Relaxed structures from a DFT study of P on C's site at the triple Shockley stacking fault (5,3) on (0001) in SiC (P63mc); 4H polytype

They can include metastable forms, forms that only their symmetry keeps from distorting, and reference structures, such as a clean host or a free molecule. Many lattices were held, and may come from another functional. Learned potentials proposed many of the starting structures, and made any amorphous part.

A periodic cell with the fault and a point defect at one site (143 C, 1 P and 144 Si atoms, charge +1), relaxed in r2SCAN:
288
Lattice="9.2277 -5.3276 0 0 10.6552 0 -1.538 -0.8879 30.1988" pbc="T T T"
Si 4.614 -2.664 0.012
Si 7.69 -2.664 0.012
Si 0 -0.001 0.012
Si 3.076 0 0.012
Si 6.152 0 0.012
Si 1.538 2.663 0.012
Si 4.614 2.663 0.012
Si 7.69 2.663 0.012
Si 0 5.327 0.012
Si 3.076 5.327 0.012
Si 6.152 5.327 0.012
Si 1.538 7.991 0.012
C 4.614 -2.664 1.901
C 7.69 -2.664 1.901
C 0 -0.001 1.901
C 3.076 0 1.901
C 6.152 0 1.901
C 1.538 2.663 1.901
C 4.614 2.663 1.901
C 7.69 2.663 1.901
C 0 5.327 1.901
C 3.076 5.327 1.901
C 6.152 5.327 1.901
C 1.538 7.991 1.901
Si 6.152 -3.552 2.523
Si 1.538 -0.888 2.523
Si 4.614 -0.888 2.523
Si 7.69 -0.888 2.523
Si 0 1.775 2.523
Si 3.076 1.775 2.523
Si 6.152 1.775 2.523
Si 1.538 4.439 2.523
Si 4.614 4.439 2.523
Si 7.69 4.439 2.523
Si 0 7.103 2.523
Si 3.076 7.103 2.523
C 6.152 -3.552 4.408
C 1.538 -0.889 4.408
C 4.614 -0.889 4.408
C 7.69 -0.889 4.408
C 0 1.775 4.408
C 3.076 1.775 4.408
C 6.152 1.775 4.408
C 1.538 4.439 4.408
C 4.614 4.439 4.408
C 7.69 4.439 4.408
C 0 7.103 4.408
C 3.076 7.103 4.408
Si 7.69 -4.44 5.035
Si 3.076 -1.776 5.034
Si 6.152 -1.777 5.035
Si 1.538 0.887 5.035
Si 4.614 0.887 5.035
Si 7.69 0.887 5.035
Si 0.001 3.551 5.034
Si 3.076 3.551 5.035
Si 6.152 3.551 5.034
Si 1.538 6.215 5.035
Si 4.614 6.215 5.035
Si 0 8.879 5.035
C 7.689 -4.441 6.928
C 3.076 -1.776 6.927
C 6.153 -1.777 6.929
C 1.538 0.887 6.928
C 4.614 0.887 6.928
C 7.69 0.887 6.929
C 0.001 3.55 6.927
C 3.076 3.551 6.928
C 6.151 3.55 6.927
C 1.538 6.216 6.929
C 4.614 6.216 6.929
C -0.001 8.878 6.929
Si 6.152 -3.553 7.548
Si 1.538 -0.889 7.545
Si 4.614 -0.889 7.545
Si 7.692 -0.89 7.545
Si 0 1.775 7.545
Si 3.076 1.775 7.545
Si 6.152 1.775 7.545
Si 1.538 4.44 7.545
Si 4.614 4.439 7.545
Si 7.688 4.438 7.545
Si 0 7.103 7.548
Si 3.076 7.105 7.545
C 6.152 -3.552 9.439
C 1.537 -0.889 9.435
C 4.616 -0.889 9.435
C 7.695 -0.891 9.434
C -0.001 1.774 9.435
C 3.076 1.775 9.435
C 6.154 1.774 9.435
C 1.539 4.441 9.435
C 4.614 4.441 9.435
C 7.686 4.437 9.434
C 0 7.103 9.44
C 3.076 7.108 9.434
Si -0.005 -0.004 10.048
Si 6.159 -0.004 10.048
Si 3.077 5.334 10.048
Si 4.615 -2.663 10.058
Si 7.691 -2.665 10.058
Si 3.077 -0.002 10.05
Si 1.537 2.664 10.05
Si 4.616 2.664 10.05
Si 7.69 2.662 10.058
Si 0.002 5.327 10.058
Si 6.151 5.327 10.058
Si 1.538 7.992 10.058
C -0.012 -0.007 11.937
C 3.077 -0.002 11.944
C 6.166 -0.007 11.936
C 1.538 2.665 11.944
C 4.617 2.665 11.944
C 3.077 5.342 11.937
C 4.616 -2.662 11.953
C 7.692 -2.666 11.953
C 7.69 2.662 11.953
C 0.004 5.327 11.953
C 6.151 5.327 11.953
C 1.538 7.994 11.953
Si 1.52 0.877 12.535
Si 4.635 0.877 12.535
Si 3.077 3.574 12.535
Si 7.688 -4.441 12.572
Si 3.077 -1.777 12.572
Si 6.156 -1.778 12.572
Si 7.694 0.886 12.572
Si 0 3.552 12.572
Si 6.154 3.552 12.572
Si 1.539 6.219 12.572
Si 4.615 6.219 12.572
Si -0.002 8.878 12.572
C 1.512 0.872 14.425
C 4.643 0.872 14.425
C 3.078 3.584 14.425
C 7.69 -4.441 14.469
C 3.077 -1.778 14.471
C 6.156 -1.776 14.469
C 7.693 0.886 14.469
C 0 3.553 14.471
C 6.155 3.553 14.471
C 1.54 6.218 14.469
C 4.615 6.218 14.469
C -0.001 8.879 14.469
Si 3.077 1.776 14.83
Si 6.153 -3.552 15.092
Si 1.539 -0.899 15.088
Si 4.616 -0.899 15.088
Si 7.688 -0.886 15.098
Si -0.009 1.781 15.088
Si 6.164 1.781 15.088
Si 1.53 4.446 15.088
Si 4.625 4.446 15.088
Si 7.694 4.442 15.098
Si 0.002 7.104 15.092
Si 3.077 7.1 15.098
C 6.153 -3.551 16.983
C 1.515 -0.93 16.99
C 4.64 -0.93 16.99
C 7.685 -0.884 16.993
C -0.047 1.776 16.99
P 3.077 1.776 16.974
C 6.202 1.776 16.99
C 7.697 4.444 16.993
C 1.515 4.482 16.99
C 4.64 4.482 16.99
C 0.001 7.104 16.983
C 3.077 7.097 16.993
Si 4.628 -2.697 17.629
Si 7.656 -2.658 17.629
Si -0.001 -0.001 17.64
Si 6.156 -0.001 17.64
Si 7.726 2.67 17.629
Si 3.078 5.331 17.64
Si -0.021 5.355 17.629
Si 6.176 5.355 17.629
Si 1.527 7.958 17.629
Si 3.077 -0.236 17.71
Si 1.335 2.782 17.71
Si 4.82 2.782 17.71
C 4.617 -2.67 19.522
C 7.685 -2.662 19.522
C 0.005 0.002 19.529
C 6.15 0.002 19.529
C 7.697 2.666 19.522
C -0.003 5.332 19.522
C 3.077 5.324 19.529
C 6.158 5.332 19.522
C 1.538 7.985 19.522
C 3.077 -0.031 19.56
C 1.512 2.679 19.56
C 4.642 2.68 19.56
Si 3.077 1.776 20.147
Si 6.153 -3.552 20.161
Si 1.527 -0.902 20.177
Si 4.627 -0.902 20.177
Si 7.69 -0.887 20.158
Si -0.017 1.773 20.177
Si 6.171 1.773 20.177
Si 7.692 4.441 20.158
Si 1.533 4.457 20.177
Si 4.621 4.458 20.177
Si 0.001 7.104 20.161
Si 3.077 7.102 20.158
C 6.152 -3.552 22.041
C 1.534 -0.892 22.048
C 4.618 -0.892 22.048
C 7.691 -0.889 22.039
C -0.005 1.774 22.048
C 3.076 1.775 22.028
C 6.157 1.774 22.048
C 1.537 4.445 22.048
C 4.615 4.445 22.048
C 7.689 4.439 22.039
C 0 7.103 22.04
C 3.076 7.104 22.039
Si 7.686 -4.442 22.677
Si 3.076 -1.778 22.675
Si 6.156 -1.778 22.677
Si 1.537 0.887 22.671
Si 4.615 0.887 22.671
Si 7.693 0.885 22.677
Si -0.001 3.552 22.675
Si 3.076 3.553 22.671
Si 6.153 3.552 22.675
Si 1.538 6.219 22.677
Si 4.614 6.219 22.677
Si -0.004 8.877 22.677
C 1.538 0.888 24.549
C 4.613 0.888 24.549
C 3.076 3.55 24.549
C 7.688 -4.441 24.553
C 3.075 -1.777 24.553
C 6.153 -1.777 24.553
C 7.691 0.886 24.553
C -0.001 3.551 24.553
C 6.152 3.551 24.553
C 1.538 6.216 24.553
C 4.613 6.216 24.553
C -0.002 8.878 24.553
Si 4.614 -2.664 25.188
Si 7.69 -2.665 25.188
Si -0.001 -0.001 25.186
Si 3.076 0 25.186
Si 6.152 -0.001 25.186
Si 1.538 2.663 25.186
Si 4.613 2.663 25.186
Si 7.689 2.663 25.188
Si 0 5.327 25.188
Si 3.076 5.327 25.186
Si 6.151 5.327 25.188
Si 1.537 7.991 25.188
C 4.614 -2.664 27.073
C 7.69 -2.665 27.073
C 0 0 27.072
C 3.076 0 27.071
C 6.151 0 27.072
C 1.538 2.663 27.071
C 4.614 2.663 27.071
C 7.689 2.663 27.073
C 0 5.327 27.073
C 3.076 5.327 27.072
C 6.151 5.327 27.073
C 1.538 7.991 27.073
Si 7.69 -4.44 27.699
Si 3.076 -1.776 27.699
Si 6.152 -1.776 27.699
Si 1.538 0.887 27.698
Si 4.614 0.887 27.698
Si 7.69 0.887 27.699
Si 0 3.551 27.699
Si 3.076 3.551 27.698
Si 6.151 3.551 27.699
Si 1.538 6.215 27.699
Si 4.614 6.215 27.699
Si 0 8.879 27.699
C 7.69 -4.44 29.58
C 3.076 -1.776 29.58
C 6.152 -1.776 29.58
C 1.538 0.887 29.579
C 4.614 0.887 29.579
C 7.69 0.887 29.58
C 0 3.551 29.58
C 3.076 3.551 29.579
C 6.152 3.551 29.58
C 1.538 6.215 29.58
C 4.614 6.215 29.58
C 0 8.879 29.58

A periodic cell with the fault and a point defect at one site (143 C, 1 P and 144 Si atoms, charge +1), relaxed in r2SCAN:
288
Lattice="9.2277 -5.3276 0 0 10.6552 0 -1.538 -0.8879 30.1988" pbc="T T T"
Si 4.614 -2.664 0.006
Si 7.69 -2.664 0.006
Si 0 0 0.007
Si 3.076 -0.001 0.006
Si 6.152 0 0.006
Si 1.538 2.663 0.006
Si 4.614 2.663 0.006
Si 7.69 2.664 0.006
Si 0.001 5.327 0.006
Si 3.076 5.327 0.006
Si 6.152 5.327 0.006
Si 1.538 7.991 0.006
C 4.614 -2.664 1.897
C 7.69 -2.664 1.898
C 0.001 0 1.898
C 3.077 0 1.898
C 6.152 0 1.897
C 1.539 2.663 1.898
C 4.615 2.663 1.898
C 7.69 2.663 1.897
C 0.001 5.327 1.897
C 3.076 5.327 1.897
C 6.152 5.327 1.897
C 1.538 7.991 1.898
Si 6.152 -3.552 2.517
Si 1.538 -0.889 2.517
Si 4.615 -0.888 2.517
Si 7.69 -0.888 2.517
Si 0 1.776 2.517
Si 3.077 1.776 2.517
Si 6.153 1.775 2.517
Si 1.538 4.44 2.517
Si 4.614 4.44 2.517
Si 7.69 4.439 2.517
Si 0 7.103 2.517
Si 3.077 7.103 2.517
C 6.152 -3.553 4.404
C 1.538 -0.889 4.405
C 4.615 -0.889 4.405
C 7.69 -0.888 4.404
C 0 1.775 4.405
C 3.076 1.775 4.405
C 6.152 1.775 4.404
C 1.538 4.44 4.405
C 4.614 4.44 4.404
C 7.689 4.439 4.405
C 0 7.103 4.404
C 3.077 7.103 4.404
Si 7.689 -4.441 5.029
Si 3.077 -1.777 5.029
Si 6.154 -1.778 5.029
Si 1.538 0.887 5.029
Si 4.615 0.887 5.029
Si 7.69 0.887 5.031
Si 6.15 3.55 5.029
Si 0 3.552 5.029
Si 3.076 3.552 5.029
Si 1.538 6.217 5.029
Si 4.614 6.215 5.031
Si -0.001 8.878 5.029
C 7.688 -4.442 6.924
C 3.077 -1.777 6.924
C 6.155 -1.779 6.923
C 1.537 0.887 6.924
C 4.615 0.886 6.924
C 7.689 0.887 6.928
C 6.147 3.549 6.923
C 0 3.552 6.924
C 3.075 3.553 6.924
C 1.537 6.219 6.923
C 4.613 6.215 6.928
C -0.002 8.878 6.924
Si 6.152 -3.553 7.544
Si 1.538 -0.891 7.537
Si 4.619 -0.892 7.535
Si 7.69 -0.889 7.544
Si -0.002 1.776 7.537
Si 3.077 1.776 7.536
Si 6.151 1.774 7.544
Si 1.537 4.445 7.535
Si 4.612 4.439 7.544
Si 7.683 4.435 7.535
Si -0.001 7.103 7.544
Si 3.076 7.103 7.544
C 6.153 -3.555 9.438
C 1.538 -0.891 9.43
C 4.626 -0.896 9.423
C 7.692 -0.889 9.438
C -0.002 1.776 9.43
C 3.077 1.776 9.43
C 6.15 1.773 9.438
C 4.611 4.439 9.438
C 7.677 4.432 9.423
C 1.537 4.453 9.423
C -0.002 7.105 9.438
C 3.077 7.105 9.438
Si -0.019 -0.012 10.022
Si 3.095 -0.012 10.021
Si 1.538 2.685 10.022
Si 4.617 -2.666 10.058
Si 7.688 -2.664 10.057
Si 6.155 -0.002 10.057
Si 4.615 2.664 10.057
Si 7.687 2.661 10.058
Si -0.001 5.33 10.058
Si 3.076 5.33 10.057
Si 6.148 5.325 10.058
Si 1.538 7.989 10.057
C -0.027 -0.017 11.912
C 3.103 -0.016 11.912
C 1.538 2.695 11.912
C 4.616 -2.665 11.955
C 7.688 -2.664 11.956
C 6.154 -0.002 11.954
C 4.616 2.665 11.955
C 7.688 2.662 11.955
C 0 5.329 11.955
C 3.076 5.329 11.954
C 6.15 5.326 11.955
C 1.538 7.988 11.956
Si 1.538 0.887 12.323
Si 7.679 -4.435 12.574
Si 3.076 -1.788 12.574
Si 6.149 -1.775 12.583
Si 4.625 0.893 12.574
Si 7.69 0.887 12.578
Si -0.01 3.557 12.574
Si 3.086 3.558 12.574
Si 6.155 3.553 12.583
Si 1.538 6.212 12.583
Si 4.614 6.215 12.579
Si 0 8.867 12.574
C 7.641 -4.439 14.477
C 3.1 -1.819 14.477
C 6.147 -1.773 14.477
P 1.539 0.887 14.47
C 4.664 0.889 14.476
C 7.691 0.887 14.472
C -0.025 3.593 14.477
C 3.102 3.594 14.476
C 6.158 3.555 14.477
C 1.539 6.209 14.477
C 4.615 6.215 14.472
C -0.023 8.836 14.476
Si 6.118 -3.544 15.112
Si 4.619 -0.89 15.117
Si 7.666 -0.862 15.112
Si 6.187 1.784 15.111
Si 1.538 4.444 15.117
Si 7.686 4.437 15.117
Si 4.639 4.465 15.111
Si -0.01 7.069 15.111
Si 3.087 7.069 15.112
Si 1.538 -1.126 15.195
Si -0.205 1.894 15.194
Si 3.282 1.894 15.194
C 6.147 -3.548 16.999
C 1.539 -0.918 17.039
C 4.614 -0.888 16.999
C 7.684 -0.885 16.999
C -0.025 1.79 17.039
C 3.103 1.791 17.038
C 6.159 1.78 16.999
C 1.539 4.439 16.999
C 4.622 4.443 16.999
C 7.691 4.44 16.999
C 0.002 7.096 16.999
C 3.076 7.096 16.999
Si 4.61 -2.666 17.641
Si -0.008 -0.005 17.645
Si 3.086 -0.005 17.645
Si 6.152 0.005 17.641
Si 1.539 2.674 17.645
Si 7.696 2.662 17.641
Si -0.003 5.324 17.641
Si 3.081 5.324 17.641
Si 6.154 5.333 17.641
Si 7.666 -2.65 17.668
Si 4.64 2.678 17.668
Si 1.539 7.963 17.668
C 4.612 -2.664 19.527
C 7.682 -2.659 19.542
C 0.002 0 19.526
C 3.077 0 19.526
C 6.152 0.003 19.527
C 1.539 2.663 19.526
C 4.624 2.669 19.541
C 7.694 2.664 19.527
C 0 5.325 19.527
C 3.079 5.325 19.527
C 6.155 5.33 19.527
C 1.539 7.981 19.542
Si 6.148 -3.551 20.164
Si 1.539 -0.89 20.159
Si 4.615 -0.888 20.158
Si 7.688 -0.884 20.164
Si 0 1.777 20.159
Si 3.079 1.777 20.159
Si 6.158 1.777 20.163
Si 1.539 4.439 20.158
Si 4.618 4.444 20.164
Si 7.691 4.44 20.158
Si -0.001 7.099 20.164
Si 3.079 7.099 20.164
C 6.15 -3.552 22.041
C 1.538 -0.889 22.037
C 4.614 -0.888 22.037
C 7.689 -0.887 22.041
C 0 1.776 22.037
C 3.077 1.776 22.037
C 6.154 1.775 22.04
C 1.538 4.439 22.037
C 4.615 4.441 22.041
C 7.69 4.439 22.037
C -0.001 7.101 22.041
C 3.078 7.102 22.041
Si 7.69 -4.44 22.668
Si 3.077 -1.777 22.668
Si 6.152 -1.776 22.669
Si 1.538 0.888 22.667
Si 4.615 0.888 22.668
Si 7.69 0.888 22.672
Si 0 3.552 22.668
Si 3.077 3.552 22.668
Si 6.153 3.552 22.669
Si 1.538 6.214 22.669
Si 4.614 6.215 22.672
Si 0 8.879 22.668
C 7.69 -4.44 24.548
C 3.076 -1.776 24.548
C 6.152 -1.776 24.548
C 1.538 0.888 24.547
C 4.614 0.888 24.547
C 0.001 3.552 24.548
C 3.076 3.552 24.548
C 6.153 3.552 24.549
C 1.538 6.215 24.548
C 0 8.879 24.548
C 7.69 0.888 24.55
C 4.614 6.215 24.55
Si 4.614 -2.664 25.182
Si 7.69 -2.664 25.18
Si 0.001 0 25.18
Si 3.076 0 25.18
Si 6.152 0 25.182
Si 1.539 2.663 25.18
Si 4.614 2.664 25.181
Si 7.69 2.664 25.182
Si 0.001 5.327 25.182
Si 3.076 5.327 25.182
Si 6.153 5.327 25.182
Si 1.538 7.991 25.181
C 4.614 -2.664 27.069
C 7.69 -2.664 27.068
C 0.001 0 27.068
C 3.076 0 27.068
C 6.152 0 27.069
C 1.539 2.663 27.068
C 4.614 2.664 27.068
C 7.69 2.664 27.069
C 0.001 5.327 27.069
C 3.076 5.327 27.069
C 6.152 5.327 27.069
C 1.538 7.991 27.068
Si 7.69 -4.44 27.693
Si 3.076 -1.776 27.693
Si 6.152 -1.776 27.693
Si 1.538 0.888 27.693
Si 4.614 0.888 27.693
Si 7.69 0.888 27.693
Si 0.001 3.551 27.692
Si 3.076 3.551 27.693
Si 6.152 3.552 27.693
Si 1.539 6.215 27.693
Si 4.614 6.215 27.693
Si 0.001 8.879 27.693
C 7.69 -4.44 29.576
C 3.076 -1.776 29.576
C 6.152 -1.776 29.576
C 1.538 0.887 29.576
C 4.614 0.887 29.576
C 7.69 0.888 29.576
C 0.001 3.551 29.576
C 3.076 3.551 29.576
C 6.152 3.551 29.576
C 1.538 6.215 29.576
C 4.614 6.215 29.576
C 0 8.879 29.576

A periodic cell with the fault and a point defect at one site (143 C, 1 P and 144 Si atoms, charge +1), relaxed in r2SCAN:
288
Lattice="9.2277 -5.3276 0 0 10.6552 0 -1.538 -0.8879 30.1988" pbc="T T T"
Si 4.614 -2.665 0.018
Si 7.69 -2.665 0.017
Si 0 -0.001 0.017
Si 3.076 -0.001 0.017
Si 6.152 -0.001 0.018
Si 1.538 2.663 0.017
Si 4.614 2.662 0.017
Si 7.689 2.662 0.018
Si 0 5.327 0.018
Si 3.076 5.327 0.018
Si 6.151 5.326 0.018
Si 1.538 7.99 0.017
C 4.615 -2.665 1.905
C 7.691 -2.665 1.905
C 0.001 -0.001 1.905
C 3.077 -0.001 1.905
C 6.153 -0.001 1.905
C 1.539 2.663 1.905
C 4.615 2.663 1.905
C 7.69 2.663 1.905
C 0.001 5.327 1.905
C 3.077 5.327 1.905
C 6.152 5.326 1.905
C 1.539 7.991 1.905
Si 6.153 -3.553 2.529
Si 1.539 -0.889 2.529
Si 4.615 -0.889 2.529
Si 7.691 -0.889 2.529
Si 0.001 1.775 2.529
Si 3.077 1.775 2.529
Si 6.152 1.775 2.529
Si 1.539 4.439 2.529
Si 4.614 4.438 2.529
Si 7.69 4.439 2.529
Si 0.001 7.103 2.529
Si 3.077 7.103 2.529
C 6.153 -3.553 4.412
C 1.539 -0.889 4.412
C 4.615 -0.889 4.412
C 7.691 -0.889 4.412
C 0.001 1.775 4.412
C 3.077 1.775 4.412
C 6.153 1.775 4.412
C 1.539 4.438 4.412
C 4.615 4.438 4.412
C 7.691 4.438 4.412
C 0.001 7.102 4.412
C 3.077 7.102 4.412
Si 7.691 -4.441 5.041
Si 3.077 -1.777 5.041
Si 6.153 -1.777 5.041
Si 1.539 0.887 5.041
Si 4.615 0.887 5.041
Si 7.691 0.887 5.041
Si 0.001 3.551 5.041
Si 3.077 3.551 5.041
Si 6.153 3.55 5.041
Si 1.539 6.214 5.041
Si 4.615 6.214 5.041
Si 0.001 8.878 5.041
C 7.69 -4.441 6.932
C 3.077 -1.778 6.932
C 6.153 -1.777 6.932
C 1.538 0.886 6.931
C 4.614 0.886 6.932
C 7.69 0.887 6.932
C 0.001 3.551 6.932
C 3.076 3.55 6.932
C 6.152 3.55 6.932
C 1.539 6.214 6.932
C 4.615 6.214 6.932
C 0.001 8.878 6.932
Si 6.153 -3.553 7.552
Si 1.539 -0.889 7.552
Si 4.615 -0.889 7.552
Si 7.69 -0.889 7.552
Si 0.001 1.775 7.552
Si 3.076 1.774 7.552
Si 6.152 1.774 7.552
Si 1.539 4.439 7.552
Si 4.614 4.438 7.552
Si 7.69 4.438 7.551
Si 0.001 7.103 7.552
Si 3.077 7.102 7.552
C 6.154 -3.553 9.439
C 1.539 -0.889 9.439
C 4.616 -0.889 9.44
C 7.691 -0.887 9.44
C 0.001 1.775 9.439
C 3.076 1.774 9.439
C 6.152 1.775 9.441
C 1.539 4.44 9.44
C 4.614 4.438 9.441
C 7.691 4.439 9.439
C 0.001 7.104 9.439
C 3.078 7.102 9.441
Si 4.617 -2.666 10.06
Si 7.691 -2.663 10.059
Si 0.001 -0.001 10.059
Si 3.078 -0.001 10.059
Si 6.153 -0.001 10.063
Si 1.539 2.664 10.059
Si 4.612 2.662 10.06
Si 7.69 2.663 10.059
Si 0.001 5.33 10.06
Si 3.077 5.327 10.063
Si 6.152 5.326 10.059
Si 1.54 7.99 10.059
C 4.62 -2.667 11.95
C 7.692 -2.662 11.95
C 0.002 0 11.949
C 3.079 -0.002 11.95
C 1.539 2.665 11.95
C 4.611 2.661 11.95
C 7.69 2.664 11.95
C 0.002 5.333 11.95
C 6.153 5.326 11.95
C 1.542 7.991 11.95
C 6.153 0 11.956
C 3.078 5.327 11.956
Si 7.69 -4.439 12.564
Si 3.084 -1.78 12.563
Si 6.155 -1.776 12.573
Si 1.541 0.889 12.564
Si 4.614 0.887 12.573
Si 7.691 0.89 12.573
Si 6.147 3.548 12.563
Si 0.002 3.559 12.563
Si 3.076 3.551 12.573
Si 1.54 6.217 12.573
Si 4.617 6.214 12.573
Si 0.002 8.877 12.564
C 7.69 -4.439 14.457
C 3.091 -1.783 14.451
C 6.157 -1.777 14.469
C 1.541 0.889 14.457
C 4.613 0.886 14.469
C 7.691 0.892 14.469
C 6.141 3.544 14.451
C 0.002 3.567 14.451
C 3.074 3.551 14.469
C 1.541 6.219 14.469
C 4.619 6.213 14.469
C 0.002 8.878 14.457
Si 1.558 -0.898 15.048
Si 0.002 1.798 15.048
Si 7.673 4.429 15.048
Si 6.155 -3.552 15.089
Si 4.619 -0.89 15.086
Si 7.692 -0.883 15.086
Si 3.076 1.775 15.088
Si 6.149 1.774 15.086
Si 1.539 4.445 15.086
Si 4.612 4.437 15.086
Si 0.002 7.105 15.088
Si 3.082 7.102 15.086
C 1.565 -0.903 16.935
C 0.001 1.806 16.935
C 7.665 4.425 16.935
C 6.157 -3.554 16.99
C 4.619 -0.892 16.981
C 7.693 -0.883 16.982
C 3.073 1.774 16.99
C 6.148 1.775 16.981
C 1.537 4.445 16.981
C 4.612 4.436 16.981
C 0.001 7.108 16.99
C 3.082 7.103 16.982
Si 0.001 0 17.355
Si 4.618 -2.666 17.615
Si 7.69 -2.654 17.606
Si 3.086 -0.004 17.606
Si 6.153 0 17.61
Si 1.54 2.674 17.606
Si 4.612 2.662 17.615
Si 7.683 2.658 17.606
Si 0.001 5.331 17.615
Si 3.077 5.328 17.61
Si 6.144 5.323 17.606
Si 1.547 7.986 17.606
C 4.622 -2.668 19.514
C 7.67 -2.62 19.513
P 0 -0.001 19.512
C 3.125 -0.005 19.513
C 6.152 -0.001 19.509
C 7.661 2.624 19.513
C 1.558 2.708 19.513
C 4.607 2.659 19.514
C 0 5.336 19.514
C 3.076 5.327 19.509
C 6.103 5.322 19.513
C 1.567 7.951 19.513
Si 6.151 -3.552 20.15
Si 4.649 -0.898 20.147
Si 7.681 -0.853 20.147
Si 6.125 1.75 20.147
Si 3.077 1.776 20.149
Si 4.579 4.429 20.147
Si 1.547 4.475 20.147
Si 0 7.102 20.15
Si 3.102 7.078 20.147
Si 1.745 -1.008 20.234
Si 0 2.014 20.234
Si 7.483 4.32 20.234
C 6.152 -3.554 22.032
C 4.619 -0.894 22.035
C 7.69 -0.881 22.035
C 3.074 1.774 22.032
C 6.144 1.772 22.035
C 1.536 4.446 22.035
C 4.607 4.434 22.035
C -0.001 7.104 22.032
C 3.082 7.099 22.035
C 1.563 -0.904 22.078
C -0.001 1.804 22.078
C 7.663 4.424 22.078
Si 7.68 -4.435 22.678
Si 3.101 -1.792 22.7
Si 6.157 -1.776 22.671
Si 1.547 0.892 22.678
Si 4.611 0.882 22.671
Si 7.686 0.891 22.671
Si 6.126 3.536 22.7
Si -0.001 3.58 22.7
Si 3.07 3.551 22.671
Si 1.54 6.219 22.671
Si 4.615 6.209 22.671
Si -0.001 8.868 22.678
C 7.688 -4.441 24.553
C 3.084 -1.782 24.567
C 6.153 -1.778 24.55
C 1.537 0.887 24.553
C 4.611 0.885 24.551
C 7.688 0.889 24.55
C 3.072 3.549 24.55
C 6.142 3.545 24.567
C -0.001 3.561 24.567
C 1.537 6.217 24.55
C 4.615 6.212 24.55
C -0.001 8.878 24.553
Si 4.62 -2.669 25.196
Si 7.689 -2.663 25.193
Si -0.001 -0.001 25.189
Si 3.077 -0.002 25.193
Si 6.151 -0.001 25.188
Si 1.537 2.665 25.193
Si 4.606 2.659 25.196
Si 7.687 2.662 25.193
Si -0.001 5.334 25.196
Si 3.075 5.326 25.188
Si 6.149 5.325 25.193
Si 1.539 7.989 25.193
C 4.616 -2.667 27.078
C 7.69 -2.665 27.076
C -0.001 -0.001 27.074
C 3.075 -0.002 27.076
C 6.151 -0.001 27.073
C 1.537 2.663 27.076
C 4.611 2.661 27.078
C 7.689 2.663 27.076
C -0.001 5.329 27.078
C 3.075 5.326 27.073
C 6.151 5.326 27.076
C 1.538 7.99 27.076
Si 7.689 -4.441 27.704
Si 3.077 -1.778 27.704
Si 6.152 -1.777 27.705
Si 1.537 0.886 27.704
Si 4.613 0.886 27.705
Si 7.689 0.887 27.705
Si 6.15 3.55 27.704
Si 0 3.552 27.704
Si 3.074 3.55 27.705
Si 1.538 6.215 27.705
Si 4.614 6.213 27.705
Si 0 8.878 27.704
C 7.69 -4.441 29.583
C 3.076 -1.777 29.583
C 6.152 -1.777 29.583
C 1.538 0.887 29.583
C 4.614 0.886 29.583
C 7.689 0.887 29.583
C 0 3.551 29.583
C 3.075 3.551 29.583
C 6.151 3.55 29.583
C 1.538 6.215 29.583
C 4.614 6.214 29.583
C 0 8.878 29.583
